Relaxed crystal structures

Zr3Al2O (P4/mbm), relaxed in r2SCAN:
{"group": "P4/mbm", "cell": {"a": 7.163, "c": 4.12}, "sites": [["Zr", "2a", 0, 0, 0], ["Zr", "4h", 0.1716, 0.6716, 0.5], ["Al", "4g", 0.3756, 0.8756, 0], ["O", "2b", 0, 0, 0.5]]}
